Relaxed structures: Im-3m Li(100) on Fd-3m LaNi2(100)

2 cells of Li(100) on 1 of LaNi2(100), with [011] along [011]; the film is strained by +4.7% and +4.7% in the plane and −5.9% along its normal. The learned potential PET-MAD placed the film on the substrate, for up to three pairs of terminations. DFT then relaxed up to 6 Å on each side of the interface, with the rest of the substrate held and the rest of the film rigid, and the same atoms of each slab alone.

The interface (La7Li14Ni14), relaxed in r2SCAN+rVV10:
35
Lattice="5.1454 0 0 0 5.1454 0 0 0 35.84" pbc="T T F"
La 2.571 5.134 6.656
Ni 0 1.243 7.745
Ni 0 3.894 7.751
La 2.573 2.563 8.518
Ni 1.337 5.142 9.409
Ni 3.805 5.142 9.411
La 0.002 2.573 10.352
Ni 2.574 1.291 11.238
Ni 2.574 3.853 11.237
La 0 0 12.14
Ni 1.286 2.573 13.049
Ni 3.859 2.573 13.049
La 2.579 0.002 13.96
Ni 0.002 1.298 14.854
Ni 0.002 3.849 14.854
La 2.551 2.575 15.796
Ni 1.236 0.001 16.631
Ni 3.946 0.001 16.625
La 5.116 2.574 17.83
Ni 2.612 1.198 18.272
Ni 2.611 3.95 18.272
Li 0.668 0.002 19.473
Li 2.532 2.574 20.273
Li 3.202 0.003 20.697
Li 0.095 2.579 21.331
Li 0.584 0.009 22.657
Li 2.933 2.586 23.015
Li 3.045 0.013 24.394
Li 0.472 2.585 24.394
Li 0.47 0.014 25.992
Li 3.043 2.586 25.992
Li 3.042 0.019 27.546
Li 0.469 2.591 27.546
Li 0.466 0.019 29.272
Li 3.039 2.592 29.272

The strained slab of Im-3m Li(100) alone (Li14), relaxed in r2SCAN+rVV10:
14
Lattice="5.1454 0 0 0 5.1454 0 0 0 23.04" pbc="T T F"
Li 0.568 0.022 6.64
Li 3.141 2.595 6.64
Li 3.143 0.021 8.367
Li 0.571 2.594 8.367
Li 0.573 0.017 9.921
Li 3.145 2.59 9.921
Li 3.147 0.015 11.521
Li 0.574 2.588 11.521
Li 0.572 0.016 13.119
Li 3.145 2.589 13.119
Li 3.144 0.021 14.673
Li 0.571 2.594 14.673
Li 0.568 0.022 16.399
Li 3.14 2.595 16.399

The interface (La7Li14Ni14), relaxed in r2SCAN+rVV10:
35
Lattice="5.1454 0 0 0 5.1454 0 0 0 35.84" pbc="T T F"
Ni 0.004 1.285 6.764
La 2.572 2.581 6.806
Ni 0.002 3.862 6.768
Ni 1.368 0.001 8.291
Ni 3.78 0 8.292
La 0.001 2.571 9.097
Ni 2.575 1.32 10.018
Ni 2.573 3.825 10.016
La 0.002 5.143 10.906
Ni 1.286 2.573 11.829
Ni 3.859 2.573 11.829
La 2.573 0 12.738
Ni 0.048 1.305 13.631
Ni 0.049 3.846 13.632
La 2.721 2.575 14.548
Ni 1.247 0.006 15.403
Ni 3.893 0.005 15.383
La 0.18 2.585 16.496
Ni 2.477 1.227 17.168
Ni 2.478 3.934 17.167
La 4.545 0.013 18.149
Li 2.733 2.586 19.322
Li 1.782 0.015 19.834
Li 0.401 2.597 20.908
Li 3.916 0.031 21.488
Li 3.175 2.606 22.59
Li 1.152 0.032 22.755
Li 3.453 0.034 24.359
Li 0.88 2.607 24.359
Li 0.878 0.035 25.957
Li 3.451 2.608 25.957
Li 3.45 0.04 27.511
Li 0.878 2.613 27.511
Li 0.874 0.041 29.237
Li 3.447 2.614 29.237

The interface (La7Li14Ni14), relaxed in r2SCAN+rVV10:
35
Lattice="5.1454 0 0 0 5.1454 0 0 0 38.4" pbc="T T F"
La 2.554 2.595 7.02
Ni 2.533 0.008 7.492
La 5.144 0.013 9.324
Ni 2.575 1.357 9.408
Ni 2.577 3.792 9.41
Ni 1.204 2.573 10.995
Ni 3.943 2.573 10.994
La 2.569 5.143 11.779
Ni 5.144 1.255 12.71
Ni 0 3.892 12.713
La 2.573 2.573 13.604
Ni 1.252 0.006 14.54
Ni 3.889 0.006 14.541
La 5.143 2.583 15.403
Ni 2.566 1.211 16.273
Ni 2.566 3.95 16.273
La 5.112 0.011 17.807
Ni 1.297 2.582 17.827
Ni 3.842 2.583 17.828
Ni 5.143 2.591 19.864
La 2.536 2.591 20.203
Li 0.255 0.029 21.272
Li 4.673 2.61 22.422
Li 3.294 0.056 23.312
Li 1.734 2.646 23.628
Li 0.862 0.072 24.861
Li 3.921 2.641 25.181
Li 3.696 0.071 26.593
Li 1.123 2.644 26.593
Li 1.121 0.072 28.191
Li 3.694 2.645 28.191
Li 3.693 0.077 29.745
Li 1.12 2.65 29.745
Li 1.117 0.078 31.471
Li 3.69 2.651 31.471
